Relaxed point defects in BaLa8CoSi6O26 (P3)

Each is one defect in a periodic cell, named by the atoms that it adds and removes. Nearby atoms may have rearranged, and its site needn't be the most stable one. Unless it was free, the lattice is the bulk crystal's, which may come from another functional.

One interstitial O atom (BaCoLa8O27Si6, net moment 3 μB), relaxed in r2SCAN+U with the lattice free:
43
Lattice="-0.0024 0.0009 -7.1523 -4.854 -8.4124 -0.0006 -9.7135 0.0037 7.1491" pbc="T T T"
O -4.506 -6.502 -5.175
O -3.228 -2.988 -5.181
Si -1.763 -2.276 -5.242
O -1.823 -0.648 -5.171
O -6.807 -6.384 -4.02
Co -4.847 -2.833 -3.658
O -8.911 -8.086 -2.929
O -5.124 -4.431 -2.172
O -3.322 -2.219 -2.174
O -6.12 -1.76 -2.179
Si -3.768 -5.278 -1.873
Si -7.537 -2.501 -1.878
Si -3.256 -0.623 -1.873
La -10.975 -7.516 -1.791
O -4.022 -6.878 -1.839
La -7.439 -5.748 -1.791
O -1.737 -0.058 -1.84
O -9.721 -5.602 -1.507
O -3.179 -4.718 -0.437
O -7.353 -3.286 -0.438
O -4.03 -0.391 -0.434
La -4.857 -2.798 -0.076
Ba -9.714 0.005 0.08
O -11.718 -7.861 0.555
O -6.752 -6.219 0.555
O -10.667 -2.74 0.559
O -9.706 -5.605 1.111
La -8.62 -7.697 1.84
La -12.06 -5.506 1.83
La -8.445 -3.613 1.836
Si -5.945 -5.745 1.903
Si -6.857 -0.386 1.904
O -5.839 -4.119 1.959
O -5.509 -1.296 1.96
O -8.24 -1.247 1.978
O -9.708 -5.603 2.611
O -11.832 -7.729 3.129
O -10.49 -2.696 3.134
La -14.566 -8.405 3.626
O -12.275 -5.035 4.207
O -7.946 -3.671 4.216
O -8.786 -1.471 5.307
La -10.735 -3.554 5.362

One interstitial Al atom (AlBa2Co2La16O52Si12, net moment 3 μB), relaxed in r2SCAN+U with the lattice free:
85
Lattice="4.8729 -8.4444 -0.0478 -9.7235 -0.0274 -7.2402 19.4821 -0.0056 -0.0484" pbc="T T T"
O -2.113 -7.805 -6.843
O 12.739 -6.27 -6.767
O 9.01 -2.848 -6.755
O 7.715 -7.877 -6.744
O 2.862 -6.45 -6.73
O -0.866 -2.839 -6.739
La -2.231 -5.623 -5.626
O 6.636 -3.177 -5.585
O -5.57 -1.306 -5.642
La 1.089 -7.773 -5.456
La 10.85 -7.734 -5.476
Si 3.739 -5.876 -5.467
O 0.014 -5.708 -5.454
O 9.799 -5.667 -5.462
La 7.468 -5.606 -5.502
O 3.821 -4.26 -5.514
La 11.052 -3.724 -5.468
O -3.171 -3.032 -5.47
Si 8.064 -2.404 -5.481
Si -6.9 -0.359 -5.503
O 15.018 -6.761 -5.402
O 5.203 -6.598 -5.403
Si 13.626 -5.921 -5.447
O 13.972 -4.316 -5.406
La 1.28 -3.74 -5.428
Si -1.673 -2.353 -5.413
O 4.217 -1.302 -5.404
O 11.226 -1.239 -5.363
O 7.936 -0.777 -5.383
Si 2.857 -0.417 -5.374
O 1.469 -1.271 -5.298
O -1.732 -0.738 -5.294
O 17.655 -7.838 -4.294
O 7.65 -7.801 -4.18
O 2.912 -6.43 -4.165
O 12.736 -6.399 -4.174
Al 15.098 -3.471 -4.229
O 8.977 -2.841 -4.195
O -0.851 -2.933 -4.14
Co 4.893 -3.03 -4.029
La 4.875 -8.428 -3.686
Co 13.915 -1.537 -3.68
La 9.703 -0.12 -3.68
O 16.13 -4.719 -3.402
O 10.567 -8.142 -3.101
O 7.21 -5.127 -3.103
O 11.707 -3.662 -3.093
O 1.938 -3.62 -3.087
O 15.371 -0.084 -3.11
O 15.67 -7.059 -2.189
O 4.658 -4.469 -2.225
O 6.557 -2.172 -2.095
O 12.894 -8.363 -1.99
O 3.099 -8.305 -1.983
O 5.717 -6.938 -1.996
Si 15.7 -5.45 -1.964
Si 6.014 -5.342 -2.015
O 10.472 -1.654 -1.96
La 8.495 -7.545 -1.936
La 2.43 -5.711 -1.883
O 19.597 -5.641 -1.872
La 8.683 -3.589 -1.878
La 18.501 -3.573 -1.854
Si 11.809 -2.573 -1.88
Si 2.125 -2.508 -1.912
O 0.768 -1.603 -1.945
O 3.461 -1.595 -1.947
Si 6.525 -0.557 -1.938
La 18.278 -7.5 -1.789
La 12.035 -5.795 -1.83
O 13.151 -1.634 -1.841
Si 16.27 -0.611 -1.842
O 16.435 -2.215 -1.655
O 9.739 -5.623 -1.552
O 14.308 -4.826 -1.453
O 16.898 -5.181 -0.883
O 6.66 -4.811 -0.586
O 2.275 -3.406 -0.523
O 11.883 -3.443 -0.501
O 5.727 -0.268 -0.526
O 15.42 -0.092 -0.526
La 4.901 -2.76 -0.342
Ba 19.456 -0.05 -0.06
La 14.536 -2.789 -0.048
Ba 9.771 -0.009 -0.026

One interstitial Cl atom (Ba2ClCo2La16O52Si12, net moment 5 μB), relaxed in r2SCAN+U with the lattice free:
85
Lattice="4.8509 -8.4113 -0.0117 -9.7165 -0.0185 -7.153 19.4691 0.038 -0.0489" pbc="T T T"
Ba 0.124 -0.008 -7.164
Ba 9.8 -0.018 -7.15
O -0.832 -2.672 -6.753
O -2.004 -7.942 -6.73
O 7.8 -7.85 -6.585
O 2.867 -6.234 -6.588
O 12.745 -6.145 -6.619
O 8.824 -2.794 -6.608
La 1.109 -7.674 -5.353
La 10.846 -7.588 -5.41
O 0.072 -5.653 -5.384
La 7.508 -5.504 -5.396
La 1.292 -3.698 -5.394
La 11.005 -3.683 -5.376
O -3.16 -2.87 -5.408
Si -1.668 -2.243 -5.408
Si -6.832 -0.455 -5.364
O 5.268 -6.488 -5.343
O 15.019 -6.52 -5.294
Si 3.812 -5.758 -5.335
Si 13.606 -5.713 -5.287
O 3.903 -4.134 -5.254
Si 8.006 -2.258 -5.285
O -5.449 -1.302 -5.291
O 11.269 -1.299 -5.303
O 7.931 -0.628 -5.277
La -2.237 -5.502 -5.218
O 13.716 -4.088 -5.214
O 6.556 -3.005 -5.212
O 1.515 -1.259 -5.188
O 4.264 -1.272 -5.163
O -1.672 -0.623 -5.236
Si 2.892 -0.39 -5.231
O 9.76 -5.593 -4.824
O 17.359 -7.769 -4.197
O -0.784 -2.84 -4.176
O 7.553 -7.735 -4.019
O 3.046 -6.415 -4.044
O 12.757 -6.354 -4.049
O 9.002 -2.612 -4.036
Co 14.856 -2.843 -3.859
La 14.649 -8.378 -3.66
Co 4.898 -2.696 -3.699
La 4.913 -8.375 -3.604
O 16.049 -4.506 -3.245
O 10.598 -8.039 -2.999
O 7.23 -5.113 -2.974
O 0.763 -7.96 -2.917
O 18.045 -5.484 -2.922
O 1.789 -3.776 -2.946
O 11.396 -3.662 -2.899
O 16.243 -2.043 -2.351
O 13.528 -1.976 -2.348
O 3.538 -1.745 -2.252
O 4.693 -4.318 -2.248
O 6.437 -2.187 -2.248
O 15.646 -6.844 -1.964
Si 12.028 -2.493 -1.959
O 11.078 -1.17 -2.012
La 18.037 -7.787 -1.924
O 5.499 -6.773 -1.878
Si 6.008 -5.231 -1.91
Si 15.56 -5.233 -1.853
La 8.751 -3.597 -1.863
La 18.22 -3.363 -1.943
Si 2.155 -2.552 -1.916
O 0.851 -1.571 -1.907
Si 6.549 -0.598 -1.941
Si 16.205 -0.475 -1.926
O 8.083 -0.066 -1.914
O 3.107 -8.346 -1.839
La 8.515 -7.512 -1.835
La 11.966 -5.813 -1.82
La 2.725 -5.711 -1.831
O 14.063 -4.705 -1.561
O 9.708 -5.609 -1.355
Cl 19.617 -5.613 -0.565
O 16.43 -4.61 -0.598
O 6.599 -4.696 -0.483
O 2.445 -3.29 -0.468
O 15.415 -0.409 -0.487
O 5.769 -0.341 -0.51
O 12.079 -3.075 -0.427
La 4.906 -2.735 -0.126
La 14.598 -2.798 -0.041

One interstitial B atom (BBa2Co2La16O52Si12, net moment 5 μB), relaxed in r2SCAN+U with the lattice free:
85
Lattice="4.8623 -8.4713 -0.0157 -9.6901 0.0063 -7.2475 19.4253 -0.0139 -0.0599" pbc="T T T"
La 4.847 -2.842 -7.107
O -2.124 -7.718 -6.789
O 12.664 -6.335 -6.783
O -0.76 -2.696 -6.761
O 9.081 -2.747 -6.777
O 7.681 -7.888 -6.728
O 2.842 -6.389 -6.713
O 6.709 -3.184 -5.656
O -5.535 -1.181 -5.684
O -3.122 -2.984 -5.603
La 1.026 -7.694 -5.484
Si 13.518 -5.856 -5.472
O 0.044 -5.592 -5.504
La 7.456 -5.571 -5.459
O 9.783 -5.592 -5.485
La -2.26 -5.515 -5.535
O 3.803 -4.262 -5.451
O 13.701 -4.24 -5.523
La 1.261 -3.63 -5.465
La 11.053 -3.621 -5.478
Si -1.671 -2.266 -5.467
Si 8.087 -2.344 -5.528
Si -6.828 -0.239 -5.462
La 10.792 -7.673 -5.413
O 5.17 -6.591 -5.358
O 14.942 -6.644 -5.377
Si 3.705 -5.876 -5.422
O 7.891 -0.721 -5.442
Si 2.822 -0.345 -5.352
O 4.128 -1.309 -5.35
O 11.229 -1.109 -5.287
O -1.777 -0.647 -5.336
O 1.411 -1.151 -5.238
O 17.712 -7.687 -4.289
O 7.714 -7.727 -4.154
O 12.655 -6.373 -4.181
Co 14.96 -3.338 -4.18
O -0.859 -2.808 -4.157
O 8.962 -2.734 -4.196
O 2.871 -6.438 -4.126
Co 4.087 -2.91 -3.774
La 4.783 -8.419 -3.66
La 9.638 -0.02 -3.714
O 16.305 -4.685 -3.288
O 10.529 -8.183 -3.07
O 7.138 -5.045 -3.089
O 11.671 -3.671 -3.079
O 2.004 -3.52 -3.125
B 14.332 -1.733 -3.091
O 15.156 -0.554 -3.029
O 15.611 -7.017 -2.169
O 13.234 -1.585 -2.217
O 4.598 -4.425 -2.113
O 12.861 -8.278 -1.96
O 2.946 -8.248 -1.972
O 5.637 -6.892 -2.002
O 19.542 -5.665 -2.005
Si 5.97 -5.297 -1.978
Si 11.84 -2.514 -1.973
O 0.722 -1.556 -1.958
O 10.577 -1.518 -2.02
La 8.484 -7.484 -1.86
Si 15.707 -5.403 -1.935
La 18.415 -3.577 -1.886
La 8.641 -3.531 -1.886
Si 2.09 -2.435 -1.898
O 6.613 -2.087 -1.865
O 3.437 -1.53 -1.917
Si 6.511 -0.474 -1.881
La 18.143 -7.416 -1.772
La 12.04 -5.771 -1.825
La 2.447 -5.655 -1.831
Si 16.19 -0.637 -1.683
O 9.754 -5.548 -1.58
O 14.315 -4.767 -1.427
O 16.444 -2.192 -1.37
O 16.892 -5.229 -0.798
O 6.671 -4.824 -0.566
O 2.19 -3.374 -0.543
O 12.041 -3.19 -0.509
O 5.693 -0.052 -0.518
O 15.261 -0.012 -0.505
La 4.879 -2.721 -0.22
Ba 14.61 -8.443 -0.05
Ba 4.859 -8.447 -0.018

One interstitial Ni atom (Ba2Co2La16NiO52Si12, net moment 6 μB), relaxed in r2SCAN+U with the lattice free:
85
Lattice="-4.8888 8.3874 -0.0079 4.8601 8.3639 7.1934 9.7434 16.7549 -0.0478" pbc="T T T"
Ba 0.026 16.781 0.016
Ba 9.695 16.792 -0.005
O -2.14 9.047 0.482
O -0.826 14.076 0.46
O 7.755 18.903 0.513
O 3.932 22.408 0.495
O 2.842 10.587 0.586
O 2.876 17.304 0.553
O 1.728 5.44 1.675
La 6.05 21.526 1.72
Si 3.196 6.134 1.783
O -0.784 7.146 1.767
Si -2.106 8.09 1.82
La 1.039 9.091 1.842
La -2.348 11.307 1.771
La 1.216 13.07 1.775
O 6.496 13.778 1.846
Si 7.964 14.482 1.834
La 5.915 17.526 1.797
Si 8.595 19.412 1.834
La 2.547 19.654 1.79
O 8.661 21.036 1.767
O 3.121 7.752 1.914
O 5.175 10.276 1.928
Si 3.73 11.03 1.897
O -0.042 11.131 1.882
O 3.868 12.656 1.949
O 7.909 16.107 1.937
Si 2.839 16.373 1.907
O 10.047 18.678 1.905
O 4.86 19.568 1.865
O 6.249 23.995 1.897
O 1.453 15.524 1.977
O 4.193 15.459 1.969
O -0.833 13.967 3.045
O 7.66 25.878 3.031
O 2.881 10.407 3.147
O 2.74 17.459 3.123
O 7.77 18.822 3.112
O 4.031 22.384 3.061
Ni 8.577 22.487 3.197
Co 4.773 14.011 3.469
Co 10.927 22.137 3.545
La 4.845 8.403 3.607
La 9.701 16.78 3.576
O 6.778 21.496 4.138
O 6.93 28.654 4.101
O 0.753 8.543 4.2
O 1.722 13.094 4.172
O 5.636 17.165 4.216
O 2.264 20.112 4.171
O 6.345 14.6 4.924
O 4.581 12.376 4.961
O 3.501 15.033 4.978
O 8.333 23.462 5.087
Si 5.936 11.517 5.244
Si 2.092 14.264 5.246
O 3.078 8.435 5.323
O 5.655 9.922 5.288
O 0.81 15.26 5.286
Si 6.431 16.192 5.26
O 7.962 16.739 5.305
La 3.734 21.653 5.341
Si 6.947 22.636 5.309
O 11.408 22.916 5.311
O 5.627 23.569 5.25
Si 11.336 24.549 5.329
O 5.88 26.557 5.253
La 8.718 29.949 5.344
La 2.298 11.053 5.384
La 3.556 17.713 5.362
La 7.12 19.411 5.397
Si 10.858 19.789 5.361
La 8.471 25.966 5.366
O 9.398 20.477 5.458
O 9.738 27.906 5.633
O 4.805 19.633 5.732
O 6.543 12.073 6.671
O 2.266 13.458 6.676
O 5.652 16.412 6.698
O 11.68 20.28 6.69
O 7.116 21.828 6.722
O 10.509 24.865 6.715
La 4.807 13.989 7.046
La 9.695 22.311 7.125

One interstitial Cu atom (Ba2Co2CuLa16O52Si12, net moment 5 μB), relaxed in r2SCAN+U with the lattice free:
85
Lattice="-4.8247 8.4028 0.0103 -9.7119 -0.0271 7.2168 19.4252 0.0726 0.0021" pbc="T T T"
Ba 4.932 8.409 0.038
Ba 14.571 8.413 0.023
O 2.743 0.649 0.481
O 17.478 2.093 0.481
O 7.771 2.179 0.528
O 4.022 5.686 0.514
O 12.665 0.601 0.604
O 13.679 5.66 0.561
O -1.009 4.159 1.72
O -0.665 7.184 1.714
La 5.922 0.768 1.769
La 15.61 0.797 1.78
Si -1.121 2.525 1.791
La 2.514 2.937 1.822
La 12.289 2.914 1.83
La -3.599 4.739 1.793
La 6.11 4.724 1.805
O 1.7 5.518 1.789
Si 3.185 6.171 1.84
Si -2.009 8.079 1.816
O 0.326 1.798 1.915
Si 8.61 2.673 1.859
O 4.814 2.795 1.871
O 14.597 2.863 1.904
O 8.757 4.293 1.879
O 11.382 5.429 1.943
Si 12.849 6.144 1.9
O -3.367 7.181 1.949
O 3.158 7.799 1.932
Si 7.757 8.028 1.937
O 10.041 1.899 1.95
O 9.103 7.107 2.007
O 6.374 7.171 1.956
O -6.641 7.697 1.98
O 2.814 0.689 3.082
O -1.991 2.031 3.079
O 7.698 2.101 3.09
O -5.605 5.621 3.134
O 4.071 5.651 3.104
O 12.438 0.688 3.162
Co 0.577 6.448 3.287
Co 9.785 5.659 3.472
Cu -0.666 4.386 3.586
La -4.817 8.351 3.619
La 4.897 8.441 3.613
O 0.783 8.413 4.141
O -4.073 0.368 4.203
O -7.373 3.299 4.227
O 2.29 3.38 4.221
O -2.889 4.742 4.173
O 6.636 4.763 4.193
O 9.488 4.072 4.925
O -8.156 6.223 4.964
O 8.428 6.709 5.028
O 7.947 0.111 5.283
O 1.003 1.419 5.317
O 10.485 1.601 5.318
Si -8.614 3.115 5.272
O -0.258 3.784 5.334
Si 7.023 5.925 5.27
O 1.758 6.162 5.29
O -1.337 6.733 5.34
O -4.033 6.787 5.31
O 5.746 6.928 5.299
Si -8.09 7.821 5.265
O -6.566 8.386 5.313
La 3.631 0.828 5.4
La -6.151 0.889 5.386
La -2.628 2.601 5.422
La 7.241 2.718 5.371
Si 1.197 3.03 5.378
La 3.89 4.811 5.385
La -5.909 4.861 5.412
Si -2.702 5.859 5.367
Si 1.684 7.783 5.369
O 4.95 2.734 5.683
O -4.881 2.811 5.77
O -8.035 3.689 6.708
O -2.613 4.961 6.739
O 7.188 5.111 6.7
O -8.86 8.073 6.699
O 0.856 8.115 6.746
O 1.865 3.562 6.774
La -9.706 5.626 7.071
La 0.032 5.588 7.147

One interstitial N atom (Ba2Co2La16NO52Si12, net moment 5 μB), relaxed in r2SCAN+U with the lattice free:
85
Lattice="-4.8574 8.4111 0.0086 -4.8587 -8.4045 7.1433 19.4305 0.0006 -0.002" pbc="T T T"
Ba -0.008 0.037 0.032
Ba 9.702 0.006 0.027
O 12.593 0.547 0.539
O 2.853 0.594 0.489
O 7.755 2.209 0.527
O -1.824 2.257 0.5
O 3.912 5.657 0.488
O 13.6 5.656 0.529
La 15.622 0.803 1.663
Si 2.854 -0.37 1.825
La 5.905 0.757 1.797
La 2.576 2.931 1.764
La 12.265 2.92 1.753
La 6.109 4.744 1.768
La -3.634 4.769 1.752
Si 3.093 6.142 1.831
O 4.201 -1.279 1.857
O 1.468 -1.222 1.906
O 11.173 -1.248 1.925
O -1.849 -0.627 1.911
O 7.899 -0.644 1.91
Si 12.558 -0.393 1.89
O 10.053 1.905 1.895
Si -1.065 2.708 1.881
Si 8.613 2.665 1.855
O 4.872 2.805 1.941
O -0.973 4.334 1.934
O 8.723 4.286 1.899
O 1.629 5.437 1.864
O 11.34 5.407 1.933
Si 12.785 6.158 1.87
O 13.908 -1.298 1.952
O 0.367 1.936 1.979
O 14.551 2.85 1.99
O 8.925 -2.731 3.047
O -0.788 -2.658 3.089
O 2.782 0.693 3.06
O 12.411 0.688 3.102
O 7.775 2.025 3.105
O -1.986 2.07 3.061
Co 4.854 -2.864 3.387
Co 14.603 -2.722 3.418
La -0.02 0.019 3.551
La 9.709 0.012 3.558
O 1.682 -3.679 4.149
O 11.53 -3.634 4.115
O -4.064 0.395 4.136
O 2.293 3.412 4.128
O 5.621 0.325 4.202
O -7.375 3.336 4.166
O 6.347 -2.256 4.776
O 4.564 -4.5 4.917
O 14.349 -4.338 4.872
O -3.306 -2.153 4.9
O 3.569 -1.798 4.878
O 13.287 -1.691 4.935
Si 5.961 -5.286 5.198
Si -3.764 -5.239 5.197
Si 2.146 -2.52 5.196
Si 11.888 -2.477 5.207
O 0.954 -1.423 5.245
Si 6.424 -0.68 5.204
Si -3.261 -0.556 5.195
O -1.743 0.022 5.244
O 10.424 1.599 5.241
La 2.259 -5.751 5.3
La 12.159 -5.636 5.321
La -1.02 -3.548 5.303
La 8.538 -3.375 5.295
O 10.609 -1.48 5.267
O 7.975 -0.211 5.253
La 3.506 0.713 5.333
La -6.117 0.919 5.308
O 0.918 1.513 5.265
O -0.015 -5.581 5.776
N 9.689 -5.411 5.948
O 10.175 -6.527 6.481
O -3.177 -4.696 6.635
O 6.518 -4.68 6.632
O 2.326 -3.303 6.632
O 12.122 -3.281 6.634
O -4.034 -0.327 6.635
O 5.703 -0.646 6.681
La 4.824 -2.868 7.039
La -4.844 -2.742 7.01

One interstitial C atom (Ba2CCo2La16O52Si12, net moment 6 μB), relaxed in r2SCAN+U with the lattice free:
85
Lattice="-4.9218 8.4339 0.0197 4.8445 8.406 7.1707 9.7213 16.7967 -0.0039" pbc="T T T"
C 0.353 10.869 0.087
Ba 0.062 16.786 0.117
Ba 9.641 16.787 0.055
O 3.346 10.434 0.391
O -2.265 9.081 0.505
O -0.909 14.189 0.507
O 2.907 17.324 0.63
O 7.706 18.921 0.568
O 3.931 22.417 0.589
O -0.22 11.216 1.298
O -0.765 7.229 1.721
La 1.127 8.956 1.725
O 1.666 5.464 1.787
Si -2.108 8.126 1.829
Si 3.791 11.046 1.833
O 3.971 12.666 1.808
La 1.305 13.12 1.819
La 5.902 17.563 1.84
Si 3.164 6.081 1.854
La -2.584 11.415 1.856
O 6.554 13.705 1.883
Si 7.988 14.475 1.869
O 7.858 16.096 1.942
O 9.987 18.657 1.949
Si 8.542 19.418 1.895
O 4.828 19.606 1.947
La 2.531 19.659 1.86
O 8.662 21.033 1.874
La 6.084 21.564 1.868
O 1.512 15.505 2.032
O 4.251 15.46 2.024
Si 2.897 16.365 1.967
O 6.263 24.018 1.989
O 3.172 7.703 2.089
O 5.168 10.268 2.245
O 2.539 10.716 2.844
O -0.848 13.824 3.045
O 4.034 22.523 3.149
O 7.635 25.973 3.072
O 2.767 17.436 3.197
O 7.723 18.807 3.166
Co 4.992 13.841 3.312
Co 9.481 22.545 3.276
La 4.803 25.18 3.627
La 0.048 16.755 3.682
O 0.752 8.543 4.119
O 1.848 13.224 4.155
O 6.988 28.614 4.194
O 2.322 20.187 4.26
O 6.562 21.458 4.27
O 5.683 17.303 4.413
O 4.596 12.292 4.822
O 6.235 14.596 4.757
O 8.392 23.416 5.035
O 3.089 8.604 5.222
Si 5.966 11.506 5.237
La 2.266 11.099 5.311
O 3.367 15.23 5.314
Si 6.441 16.134 5.264
O 8.038 16.433 5.285
O 0.864 18.325 5.338
Si 10.823 19.815 5.333
O 9.406 20.596 5.256
Si 6.979 22.651 5.306
O 11.511 23.031 5.305
O 5.723 23.679 5.312
Si 11.361 24.642 5.297
O 5.738 26.633 5.306
Si 2.041 14.301 5.361
O 0.676 15.19 5.381
La 3.6 21.948 5.395
La 8.458 25.99 5.354
La 8.587 30.01 5.406
La 3.505 17.676 5.473
La 7.207 19.467 5.477
O 9.7 27.946 5.557
O 4.598 19.852 6.166
O 6.435 12.139 6.686
O 2.201 13.364 6.705
O 11.537 20.326 6.73
O 10.518 24.981 6.682
O 5.826 16.165 6.776
O 7.184 21.887 6.754
La 9.754 22.364 7.007
La 4.747 13.977 7.109
